Relaxed structures from a DFT study of interstitial H in amorphous In-Ga-Zn oxide (In:Ga:Zn = 4:2:3)

They can include metastable forms and reference structures, such as a clean host or a free molecule. Learned potentials proposed many of the starting structures, and made any amorphous part.

A periodic cell (Ga16HIn32O96Zn24, charge +1), relaxed in r2SCAN:
169
Lattice="12.9333 0 0 0 12.9333 0 0 0 12.9333" pbc="T T T"
O 4.711 5.605 -0.001
In 5.227 7.764 0.038
O 10.421 9.686 0.035
Zn 3.576 1.934 0.191
Zn 2.907 4.799 0.227
Zn 9.939 1.415 0.415
O 1.985 0.759 0.54
Ga 11.368 8.171 0.499
O 5.185 0.883 0.73
O 0.206 8.692 0.683
Zn 8.497 9.64 0.686
O 1.387 5.818 0.791
Ga 6.912 1.486 0.875
In 11.646 11.417 0.922
O 9.863 12.465 0.951
O 6.934 3.248 1.216
O 8.819 5.656 1.299
O 6.803 8.458 1.332
Zn 5.426 4.415 1.444
Zn 1.883 7.591 1.427
In 3.52 10.265 1.406
O 0.13 2.569 1.546
O 3.68 3.48 1.511
O 3.763 8.155 1.65
O 11.707 4.969 1.854
O 9.782 2.59 2.014
O 10.516 7.745 2.079
Zn 1.045 0.903 2.249
Ga 11.526 3.147 2.264
Zn 7.52 6.89 2.275
O 7.317 0.432 2.406
Ga 10.303 5.986 2.417
O 8.301 10.47 2.44
Ga 8.802 12.276 2.402
O 12.583 12.6 2.362
Zn 5.299 12.822 2.356
Zn 0.541 5.428 2.525
O 5.239 10.882 2.489
In 8.149 3.944 2.729
O 11.319 10.265 2.732
O 6.498 5.387 2.847
Zn 0.195 9.142 2.818
Ga 6.659 9.557 2.863
O 2.005 10.13 2.87
O 0.925 7.268 3.171
In 3.092 3.44 3.5
Zn 4.015 8.003 3.703
O 7.927 8.153 3.728
In 9.84 9.052 3.679
O 1.932 1.696 3.776
O 9.57 5.247 3.944
O 9.743 12.721 3.944
O 11.604 2.674 4.032
O 1.294 4.423 3.998
O 3.734 6.021 3.958
O 5.036 3.325 4.104
O 4.834 0.283 4.221
In 12.012 11.797 4.175
H 7.257 12.55 4.188
O 5.584 9.15 4.393
In 9.828 1.809 4.487
O 7.928 2.733 4.479
Zn 6.083 1.789 4.56
Zn 0.431 2.734 4.699
In 5.478 5.204 4.718
O 12.768 9.75 4.748
In 1.881 6.365 4.947
O 10.872 7.555 4.895
O 7.29 11.853 4.862
In 1.846 10.202 5.014
In 5.324 11.208 5.052
O 0.958 12.281 5.177
In 2.822 0.477 5.272
O 2.899 8.334 5.296
Zn 6.955 8.048 5.457
Ga 10.276 5.929 5.562
O 9.429 9.855 5.582
O 3.406 11.391 5.685
O 6.663 6.223 5.931
Ga 12.137 8.478 5.896
In 9.212 11.849 5.926
O 11.244 12.415 6.041
O 3.318 2.284 6.155
O 11.574 4.88 6.326
O 0.529 7.293 6.265
O 6.308 1.857 6.524
O 0.137 2.001 6.519
O 9.723 2.111 6.589
Zn 7.95 2.956 6.647
O 2.032 4.947 6.689
O 9.351 6.591 7.092
In 0.088 12.809 7.084
Zn 1.696 3.008 7.151
O 7.156 8.852 7.205
Ga 4.74 2.595 7.298
O 4.819 4.469 7.348
Zn 2.683 8.34 7.259
O 1.518 10.004 7.291
O 5.501 11.437 7.294
In 9.38 8.747 7.368
In 11.462 3.068 7.459
O 11.481 9.146 7.461
O 2.18 0.178 7.631
Zn 6.478 0.177 7.624
In 0.19 5.798 7.637
O 8.336 12.549 7.628
Zn 6.523 5.585 7.725
In 3.188 11.267 7.867
Ga 3.281 5.13 8.149
Ga 5.86 9.774 8.082
O 7.632 4.063 8.17
Zn 9.502 0.928 8.314
O 4.045 9.361 8.307
O 2.339 6.845 8.405
O 4.939 1.24 8.642
O 0.192 3.942 8.624
Ga 9.979 5.843 8.698
O 2.76 3.122 8.805
In 0.058 9.747 8.81
O 10.194 4.032 8.881
O 11.646 6.612 8.852
O 12.591 11.792 8.861
O 11.177 1.506 9.096
O 6.026 6.554 9.272
O 8.96 9.148 9.334
In 2.8 1.103 9.426
O 8.112 1.575 9.711
Ga 7.944 3.462 9.883
O 6.072 9.647 9.923
O 3.089 11.662 9.989
O 3.369 5.318 10.076
O 9.011 6.457 10.136
In 7.419 7.896 10.059
O 1.627 8.975 10.233
In 1.459 4.158 10.305
Ga 2.394 7.128 10.282
In 11.951 12.918 10.493
In 5.701 1.435 10.608
In 10.912 3.095 10.612
Zn 12.047 7.249 10.564
O 11.91 9.217 10.603
O 9.903 12.154 10.638
O 0.991 0.955 10.695
O 6.22 3.481 10.699
In 3.672 9.749 10.694
In 5.339 5.427 10.892
O 0.861 6.252 10.874
In 9.976 10.069 10.863
O 6.674 12.456 10.864
Ga 8.41 0.208 10.993
O 3.798 1.071 11.293
O 3.846 7.749 11.298
O 9.069 3.854 11.354
Ga 6.437 10.714 11.409
O 12.553 3.91 11.562
O 8.04 9.976 11.837
In 2.076 12.392 11.841
O 6.957 6.839 11.901
Zn 0.626 9.68 11.887
O 11.364 1.491 12.01
O 2.261 3.343 12.051
In 8.918 5.797 12.121
O 12.8 11.606 12.083
O 11.119 6.696 12.312
O 5.079 10.006 12.44
O 8.17 1.206 12.509
In 0.52 2.167 12.502
Zn 12.779 5.54 12.587
O 2.442 10.476 12.565

A periodic cell (Ga16HIn32O96Zn24, charge +1), relaxed in HSE06:
169
Lattice="12.9333 0 0 0 12.9333 0 0 0 12.9333" pbc="T T T"
In 5.236 7.779 0.001
O 10.418 9.683 0.039
Zn 3.573 1.92 0.19
Zn 2.912 4.796 0.208
Zn 9.939 1.408 0.406
O 1.975 0.765 0.526
Ga 11.358 8.173 0.512
O 5.186 0.885 0.741
O 0.193 8.699 0.703
Zn 8.489 9.672 0.689
O 1.389 5.809 0.787
Ga 6.915 1.468 0.873
In 11.647 11.393 0.95
O 9.908 12.482 1.009
O 6.943 3.228 1.216
O 8.828 5.658 1.278
O 6.803 8.47 1.316
Zn 5.446 4.412 1.392
Zn 1.894 7.575 1.426
In 3.509 10.252 1.407
O 0.085 2.52 1.527
O 3.693 3.487 1.499
O 3.773 8.158 1.613
O 11.716 4.969 1.881
O 9.78 2.611 1.994
O 10.504 7.74 2.085
Zn 1.033 0.887 2.236
Ga 11.518 3.151 2.263
Zn 7.529 6.901 2.255
O 7.322 0.426 2.406
Ga 10.302 5.982 2.408
O 5.237 10.87 2.416
Ga 8.81 12.28 2.424
O 12.655 12.5 2.387
Zn 5.317 12.801 2.357
Zn 0.554 5.433 2.533
O 8.295 10.482 2.456
In 8.158 3.94 2.709
O 6.513 5.379 2.809
Zn 0.22 9.132 2.84
Ga 6.648 9.573 2.846
O 11.305 10.249 2.769
O 2.058 10.082 2.916
O 0.955 7.258 3.178
In 3.089 3.407 3.468
Zn 3.987 8.059 3.705
O 7.908 8.162 3.721
In 9.823 9.043 3.692
O 1.936 1.679 3.768
O 9.563 5.259 3.937
O 3.74 6.082 3.945
O 11.599 2.657 4.02
O 1.328 4.412 3.99
O 9.732 12.746 3.969
O 5 3.343 4.14
O 4.836 0.27 4.226
In 12.037 11.765 4.196
H 7.257 12.544 4.188
O 5.579 9.201 4.385
In 9.823 1.823 4.493
O 7.934 2.743 4.461
Zn 6.072 1.806 4.563
In 5.475 5.238 4.642
Zn 0.43 2.728 4.689
O 12.801 9.742 4.763
O 10.872 7.563 4.896
O 7.29 11.86 4.87
In 1.906 6.366 4.956
In 1.866 10.199 5.053
In 5.336 11.227 5.098
O 0.977 12.273 5.205
In 2.823 0.466 5.269
O 2.904 8.339 5.337
Zn 6.936 8.062 5.458
Ga 10.275 5.937 5.554
O 9.431 9.851 5.598
O 3.417 11.4 5.719
O 6.587 6.239 5.921
Ga 12.145 8.47 5.894
In 9.227 11.843 5.917
O 11.264 12.378 6.037
O 3.306 2.244 6.18
O 0.517 7.262 6.24
O 11.554 4.877 6.325
O 6.31 1.853 6.524
O 0.134 2.005 6.517
O 9.736 2.117 6.582
Zn 7.955 2.946 6.649
O 2.034 4.95 6.694
O 9.359 6.602 7.088
In 0.089 12.819 7.089
Zn 1.695 3.008 7.16
O 7.164 8.854 7.211
Ga 4.738 2.576 7.293
Zn 2.715 8.355 7.298
O 1.529 10.002 7.324
O 5.518 11.436 7.307
O 4.799 4.432 7.404
In 9.391 8.751 7.383
In 11.466 3.071 7.461
O 11.493 9.133 7.46
Zn 6.498 0.175 7.629
In 0.177 5.794 7.619
O 8.361 12.556 7.606
O 2.163 0.168 7.675
Zn 6.491 5.548 7.702
In 3.178 11.277 7.899
Ga 5.878 9.783 8.096
O 7.647 4.065 8.167
Ga 3.263 5.117 8.163
Zn 9.518 0.93 8.317
O 2.347 6.844 8.409
O 4.06 9.397 8.355
O 4.926 1.24 8.639
O 0.187 3.96 8.612
Ga 9.985 5.833 8.684
O 2.716 3.119 8.835
O 11.648 6.602 8.844
In 0.044 9.767 8.814
O 10.208 4.028 8.878
O 12.58 11.804 8.858
O 11.196 1.515 9.093
O 6.03 6.518 9.27
In 2.78 1.114 9.442
O 8.99 9.108 9.36
O 8.134 1.578 9.707
Ga 7.94 3.456 9.878
O 6.163 9.621 9.908
In 7.427 7.852 10.014
O 3.071 11.657 10.017
O 3.355 5.315 10.083
O 9.016 6.432 10.126
O 1.603 8.977 10.246
In 1.434 4.17 10.303
Ga 2.382 7.128 10.279
In 11.945 12.921 10.494
In 5.679 1.439 10.589
In 10.902 3.091 10.605
Zn 12.029 7.265 10.552
O 11.891 9.235 10.595
O 9.903 12.168 10.61
O 0.98 0.941 10.71
O 6.219 3.469 10.693
In 3.628 9.753 10.72
O 6.647 12.479 10.815
In 5.328 5.408 10.869
O 0.852 6.255 10.868
In 9.965 10.092 10.871
Ga 8.393 0.195 10.979
O 3.793 1.085 11.284
O 9.066 3.86 11.341
O 3.826 7.758 11.291
Ga 6.432 10.729 11.371
O 12.537 3.908 11.551
In 2.051 12.39 11.849
O 6.976 6.864 11.884
Zn 0.599 9.687 11.897
O 8.071 10.175 11.878
O 11.359 1.497 11.992
O 2.232 3.351 12.041
In 8.916 5.795 12.107
O 12.78 11.608 12.1
O 11.122 6.707 12.316
O 5.075 9.997 12.378
O 8.169 1.158 12.515
In 0.51 2.173 12.489
Zn 12.784 5.546 12.569
O 2.433 10.494 12.589
O 4.725 5.608 12.896

A periodic cell (Ga16HIn32O96Zn24, charge -1), relaxed in r2SCAN:
169
Lattice="12.9333 0 0 0 12.9333 0 0 0 12.9333" pbc="T T T"
O 4.677 5.577 0.005
In 5.144 7.737 0.031
Zn 3.513 1.971 0.182
Zn 2.885 4.777 0.28
O 5.195 0.979 0.516
Zn 9.894 1.179 0.488
Ga 11.365 8.197 0.488
O 1.975 0.727 0.553
O 0.222 8.674 0.649
Zn 8.826 10.54 0.646
Ga 6.937 1.55 0.73
O 1.348 5.787 0.784
In 11.659 11.481 0.98
O 6.978 3.309 1.077
O 9.68 12.275 1.183
O 8.826 5.676 1.312
Zn 1.809 7.572 1.402
In 3.362 10.258 1.409
O 0.165 2.588 1.54
Zn 5.445 4.41 1.469
O 6.518 8.269 1.476
O 3.695 3.477 1.559
O 3.652 8.162 1.648
O 9.826 2.607 1.815
O 11.716 4.962 1.817
O 10.607 7.733 2.093
Zn 5.247 0.001 2.23
O 7.191 0.506 2.245
Ga 11.52 3.125 2.209
O 5.141 10.99 2.2
Zn 1.057 0.934 2.276
Zn 7.5 6.868 2.344
Ga 10.315 5.982 2.414
O 12.549 12.669 2.41
Zn 0.532 5.405 2.542
O 8.174 10.419 2.46
Ga 6.455 9.677 2.617
In 8.207 3.85 2.67
O 11.335 10.241 2.742
O 6.56 5.285 2.883
Zn 0.151 9.113 2.854
O 1.881 10.216 2.862
Ga 8.425 12.27 2.881
O 0.91 7.255 3.179
In 3.184 3.498 3.587
In 9.803 9.017 3.65
Zn 4.121 7.913 3.7
O 1.962 1.737 3.783
O 9.638 5.169 3.923
O 8.06 7.926 3.853
O 11.621 2.657 3.984
O 1.32 4.433 4.011
O 3.809 5.923 3.958
O 9.85 12.712 3.961
O 4.817 0.312 4.131
O 8.043 2.468 4.238
O 5.109 3.265 4.199
O 5.599 9.29 4.242
In 11.976 11.781 4.211
Zn 6.237 1.686 4.507
In 9.937 1.75 4.645
O 7.423 11.967 4.63
Zn 0.44 2.757 4.684
In 5.663 5.15 4.809
O 12.794 9.771 4.784
In 1.949 6.364 4.933
O 10.892 7.529 4.904
In 1.893 10.208 5.004
In 5.504 11.356 5.039
In 2.855 0.469 5.225
O 2.949 8.327 5.242
O 0.966 12.279 5.174
Zn 6.895 8.13 5.381
Ga 10.258 5.908 5.543
O 9.635 9.895 5.554
O 3.506 11.39 5.621
H 7.371 4.546 5.686
Ga 12.156 8.462 5.877
In 9.133 11.833 5.909
O 5.925 6.675 6.128
O 11.204 12.555 6.069
O 3.328 2.256 6.182
O 0.571 7.292 6.238
O 11.569 4.885 6.328
O 6.389 1.866 6.529
O 0.131 2.034 6.517
Zn 7.886 3.241 6.58
O 9.662 2.278 6.654
O 2.06 4.95 6.689
O 7.276 9.077 7.045
Zn 1.712 3.022 7.139
O 9.299 6.574 7.074
In 0.089 12.834 7.069
Zn 2.832 8.325 7.218
Ga 4.798 2.557 7.262
In 9.423 8.742 7.319
O 1.616 9.977 7.264
O 5.559 11.51 7.284
In 11.483 3.106 7.518
O 4.834 4.399 7.456
O 11.532 9.122 7.463
O 2.185 0.151 7.585
In 0.182 5.824 7.611
Zn 6.543 0.247 7.697
Zn 6.468 5.643 7.68
O 8.373 12.534 7.666
In 3.265 11.275 7.807
Ga 5.962 9.83 8.039
Zn 9.496 1.016 8.238
Ga 3.29 5.119 8.159
O 7.659 4.226 8.302
O 4.151 9.385 8.28
O 2.4 6.863 8.386
O 0.208 3.99 8.605
O 4.942 1.244 8.662
Ga 9.924 5.814 8.696
O 2.694 3.103 8.842
O 11.6 6.613 8.811
In 0.129 9.738 8.77
O 12.627 11.78 8.841
O 10.243 4.035 8.951
O 11.175 1.505 9.119
O 5.981 6.548 9.299
O 8.978 9.077 9.311
In 2.759 1.086 9.366
O 8.129 1.597 9.651
Ga 7.855 3.452 9.935
O 6.216 9.629 9.861
O 3.082 11.635 9.929
O 3.333 5.294 10.09
In 7.419 7.832 10.062
O 9.039 6.459 10.178
O 1.633 8.961 10.205
In 1.426 4.138 10.32
Ga 2.37 7.105 10.266
Zn 12.009 7.227 10.532
In 11.939 12.89 10.475
O 11.938 9.209 10.552
O 9.904 12.12 10.611
O 0.95 0.95 10.674
In 5.589 1.37 10.695
In 10.816 3.029 10.691
In 3.667 9.734 10.653
O 6.141 3.404 10.763
In 9.998 10.028 10.806
O 6.641 12.438 10.76
Ga 8.39 0.181 10.862
In 5.309 5.394 10.901
O 0.829 6.235 10.854
O 3.66 1.021 11.262
O 3.812 7.731 11.28
O 8.995 3.843 11.389
Ga 6.469 10.688 11.367
O 12.506 3.868 11.566
In 2.075 12.398 11.806
O 6.928 6.81 11.905
Zn 0.592 9.689 11.866
O 8.107 10.125 11.9
O 11.333 1.401 12.061
O 2.229 3.328 12.084
O 12.801 11.628 12.104
In 8.88 5.791 12.155
O 11.11 6.721 12.3
O 5.085 9.962 12.319
O 8.207 1.11 12.424
In 0.484 2.126 12.501
O 2.425 10.472 12.507
Zn 12.722 5.508 12.6
O 10.561 9.781 12.913

A periodic cell (Ga16HIn32O96Zn24, charge -1), relaxed in HSE06:
169
Lattice="12.9333 0 0 0 12.9333 0 0 0 12.9333" pbc="T T T"
In 5.145 7.749 0.003
Zn 3.507 1.968 0.18
Zn 2.884 4.783 0.253
O 1.965 0.739 0.545
O 5.195 0.99 0.52
Zn 9.899 1.187 0.485
Ga 11.359 8.205 0.498
Ga 6.937 1.54 0.734
O 0.214 8.685 0.663
Zn 8.84 10.584 0.654
O 1.344 5.782 0.781
In 11.663 11.47 1.005
O 6.976 3.298 1.074
O 9.716 12.292 1.21
O 8.829 5.681 1.295
Zn 5.45 4.416 1.432
Zn 1.801 7.566 1.395
In 3.334 10.247 1.428
O 0.127 2.557 1.521
O 3.694 3.496 1.545
O 6.485 8.264 1.476
O 3.642 8.168 1.625
O 9.82 2.622 1.818
O 11.714 4.965 1.84
O 10.6 7.734 2.096
O 5.123 10.975 2.148
O 7.194 0.482 2.233
Ga 11.512 3.136 2.211
Zn 5.26 12.91 2.221
Zn 1.046 0.932 2.267
Zn 7.496 6.877 2.335
Ga 10.308 5.985 2.408
O 12.587 12.614 2.435
Zn 0.53 5.42 2.546
O 8.156 10.435 2.454
In 8.2 3.863 2.647
Ga 6.444 9.686 2.599
O 11.329 10.234 2.775
O 6.556 5.283 2.865
Zn 0.164 9.113 2.878
O 1.897 10.208 2.897
Ga 8.419 12.269 2.916
O 0.928 7.254 3.185
In 3.163 3.502 3.551
Zn 4.105 7.933 3.7
In 9.806 9.008 3.669
O 1.968 1.737 3.778
O 8.059 7.941 3.838
O 9.629 5.184 3.919
O 11.611 2.651 3.977
O 1.327 4.432 4.007
O 3.805 5.947 3.959
O 9.843 12.742 3.99
O 4.822 0.296 4.13
O 8.017 2.48 4.195
O 5.056 3.278 4.221
O 5.598 9.318 4.232
In 11.997 11.766 4.229
Zn 6.208 1.713 4.516
In 9.899 1.791 4.609
O 7.432 11.953 4.647
Zn 0.433 2.747 4.679
In 5.655 5.154 4.776
O 12.819 9.767 4.803
In 1.959 6.365 4.939
O 10.899 7.534 4.91
In 1.908 10.215 5.031
In 5.514 11.362 5.059
In 2.864 0.465 5.213
O 0.992 12.281 5.19
O 2.946 8.334 5.26
Zn 6.894 8.137 5.377
Ga 10.258 5.914 5.539
O 9.62 9.885 5.569
O 3.517 11.4 5.645
H 7.357 4.527 5.672
Ga 12.168 8.458 5.884
In 9.159 11.832 5.908
O 5.943 6.651 6.099
O 11.241 12.473 6.078
O 3.319 2.211 6.218
O 0.565 7.265 6.229
O 11.555 4.876 6.324
O 6.378 1.862 6.533
O 0.129 2.029 6.518
O 9.669 2.271 6.628
Zn 7.879 3.232 6.606
O 2.058 4.95 6.697
O 9.321 6.58 7.078
O 7.28 9.05 7.056
In 0.102 12.83 7.073
Zn 1.712 3.017 7.152
Zn 2.852 8.344 7.239
Ga 4.789 2.545 7.275
In 9.433 8.742 7.331
O 1.624 9.982 7.287
O 5.576 11.503 7.282
In 11.483 3.099 7.508
O 4.818 4.38 7.484
O 11.545 9.106 7.469
O 2.174 0.136 7.629
In 0.164 5.807 7.592
O 8.391 12.541 7.646
Zn 6.554 0.24 7.689
Zn 6.452 5.621 7.668
In 3.265 11.282 7.828
Ga 5.977 9.83 8.04
Zn 9.505 1.021 8.236
Ga 3.282 5.122 8.162
O 7.658 4.213 8.314
O 4.164 9.414 8.31
O 2.426 6.869 8.386
O 0.208 3.992 8.593
O 4.939 1.239 8.672
Ga 9.94 5.809 8.694
O 11.614 6.597 8.812
In 0.12 9.759 8.774
O 12.624 11.79 8.847
O 2.672 3.092 8.865
O 10.257 4.031 8.936
O 11.186 1.51 9.114
O 6 6.524 9.304
O 9.019 9.043 9.326
In 2.744 1.088 9.382
O 8.153 1.594 9.658
O 6.302 9.619 9.834
Ga 7.851 3.439 9.942
O 3.069 11.63 9.95
In 7.437 7.809 10.043
O 3.331 5.29 10.088
O 9.05 6.442 10.176
O 1.612 8.966 10.211
In 1.415 4.146 10.31
Ga 2.365 7.109 10.257
Zn 12.004 7.247 10.524
O 11.926 9.228 10.55
In 11.936 12.895 10.479
O 9.907 12.127 10.6
O 0.944 0.94 10.691
In 5.574 1.362 10.689
In 10.819 3.031 10.673
In 3.624 9.744 10.679
O 6.14 3.387 10.766
O 0.831 6.234 10.842
In 9.992 10.043 10.814
O 6.638 12.451 10.753
Ga 8.389 0.179 10.867
In 5.307 5.378 10.881
O 3.656 1.018 11.259
O 3.789 7.743 11.279
Ga 6.48 10.685 11.331
O 9.004 3.85 11.373
O 12.501 3.867 11.549
In 2.064 12.406 11.817
O 6.941 6.819 11.892
Zn 0.571 9.705 11.875
O 8.122 10.197 11.904
O 11.328 1.416 12.041
O 2.211 3.333 12.07
In 8.872 5.788 12.144
O 12.79 11.638 12.124
O 11.12 6.736 12.304
O 5.097 9.945 12.259
O 8.208 1.095 12.433
In 0.476 2.135 12.488
O 2.426 10.495 12.528
Zn 12.729 5.517 12.575
O 4.683 5.586 12.904
O 10.564 9.788 12.921

A periodic cell (Ga16HIn32O96Zn24, charge +1), relaxed in r2SCAN:
169
Lattice="12.9333 0 0 0 12.9333 0 0 0 12.9333" pbc="T T T"
In 5.162 7.736 0.021
O 10.54 9.808 0.014
Zn 3.587 1.936 0.153
Zn 2.895 4.767 0.228
O 2.025 0.723 0.53
Ga 11.364 8.214 0.459
Zn 9.916 1.208 0.565
O 5.204 0.894 0.67
O 1.367 5.783 0.749
O 0.219 8.677 0.658
Zn 8.8 10.617 0.677
Ga 6.917 1.514 0.858
In 11.651 11.492 0.989
O 6.992 3.293 1.106
O 8.842 5.677 1.294
O 9.686 12.318 1.29
Zn 5.451 4.414 1.402
Zn 1.828 7.56 1.381
O 6.562 8.293 1.428
In 3.465 10.251 1.398
O 0.206 2.569 1.546
O 3.714 3.46 1.501
O 3.671 8.145 1.632
O 11.739 4.956 1.75
O 9.831 2.563 2.044
O 10.655 7.727 2.086
Zn 1.098 0.879 2.235
Ga 11.583 3.143 2.211
Zn 7.514 6.88 2.285
O 5.226 10.901 2.342
Zn 5.253 12.839 2.308
Ga 10.354 5.975 2.367
O 12.551 12.677 2.412
O 7.218 0.661 2.525
Zn 0.583 5.363 2.502
O 8.216 10.471 2.502
In 8.176 3.952 2.672
Ga 6.579 9.549 2.748
O 6.523 5.333 2.84
Zn 0.206 9.098 2.823
O 11.336 10.266 2.771
O 1.955 10.176 2.854
Ga 8.455 12.296 2.978
O 0.919 7.216 3.161
In 3.163 3.375 3.502
In 9.835 9.026 3.574
Zn 4.048 7.963 3.667
O 7.977 8.117 3.747
O 1.972 1.65 3.765
O 9.643 5.256 3.908
O 3.785 5.983 3.95
O 11.685 2.816 4.012
O 1.364 4.383 3.971
O 5.106 3.213 4.115
O 9.87 12.867 4.052
O 4.83 0.253 4.183
In 12.055 11.772 4.208
O 5.596 9.19 4.343
Zn 6.274 1.653 4.402
In 9.908 1.976 4.445
O 8.005 2.836 4.491
Zn 0.498 2.69 4.688
In 5.513 5.109 4.699
O 12.831 9.722 4.745
O 7.496 11.876 4.735
In 1.916 6.325 4.925
O 10.771 7.65 4.988
In 1.923 10.181 4.997
In 5.52 11.302 5.051
In 2.889 0.418 5.241
O 1.019 12.248 5.178
O 2.925 8.284 5.277
Zn 6.869 7.992 5.393
H 8.346 9.983 5.439
Ga 10.26 5.939 5.55
O 9.308 9.967 5.593
O 3.527 11.333 5.66
O 6.626 6.201 5.923
Ga 12.177 8.471 5.884
In 9.255 12.123 5.995
O 3.31 2.255 6.12
O 11.332 12.184 6.133
O 0.505 7.224 6.213
O 6.357 1.77 6.429
O 11.499 4.861 6.373
O 0.123 1.958 6.514
O 9.756 1.996 6.595
Zn 7.977 2.902 6.615
O 2.019 4.908 6.673
Zn 1.695 2.97 7.121
O 9.31 6.542 7.097
O 7.236 8.903 7.092
In 0.155 12.768 7.096
Ga 4.801 2.548 7.166
Zn 2.764 8.314 7.248
O 4.811 4.415 7.306
O 1.573 9.968 7.28
O 5.581 11.441 7.296
In 9.425 8.666 7.403
O 11.479 9.17 7.425
In 11.462 3.026 7.502
O 2.238 0.144 7.604
In 0.179 5.775 7.621
Zn 6.507 0.191 7.68
Zn 6.51 5.516 7.701
In 3.262 11.24 7.831
O 8.353 12.527 7.764
O 7.63 4.003 8.131
Ga 3.27 5.063 8.132
Ga 5.946 9.773 8.059
O 4.128 9.342 8.298
Zn 9.513 0.927 8.434
O 2.341 6.82 8.369
O 4.961 1.27 8.592
O 0.158 3.937 8.615
Ga 9.977 5.763 8.677
O 2.699 3.11 8.8
O 11.609 6.606 8.82
In 0.093 9.741 8.789
O 10.159 3.954 8.934
O 12.661 11.784 8.895
O 11.198 1.491 9.173
O 5.979 6.515 9.217
In 2.819 1.097 9.386
O 8.992 9.038 9.376
O 8.119 1.588 9.768
Ga 7.97 3.486 9.873
O 6.217 9.609 9.882
In 7.401 7.797 10.019
O 3.121 11.637 9.953
O 3.342 5.282 10.053
O 8.938 6.321 10.088
Ga 2.372 7.091 10.248
O 1.624 8.949 10.214
In 1.423 4.127 10.301
Zn 12.04 7.243 10.532
In 11.978 12.887 10.531
In 5.707 1.457 10.571
O 11.921 9.217 10.57
O 9.92 12.157 10.632
O 1.005 0.942 10.69
In 10.855 3.02 10.713
O 6.229 3.495 10.671
In 3.658 9.718 10.671
O 0.831 6.223 10.843
In 9.987 10.063 10.842
O 6.632 12.46 10.775
In 5.308 5.415 10.869
Ga 8.379 0.152 10.991
O 3.803 1.064 11.249
O 3.839 7.706 11.247
O 9.039 3.827 11.408
Ga 6.443 10.709 11.372
O 12.529 3.864 11.572
In 2.125 12.386 11.806
O 6.933 6.813 11.872
Zn 0.611 9.697 11.883
O 8.111 10.266 11.918
O 2.259 3.315 12.04
O 11.35 1.41 12.129
In 8.885 5.791 12.118
O 12.815 11.626 12.134
O 11.082 6.736 12.276
O 5.076 9.967 12.345
In 0.532 2.128 12.503
O 2.442 10.462 12.527
O 8.199 1.053 12.571
Zn 12.722 5.518 12.584
O 4.686 5.579 12.907
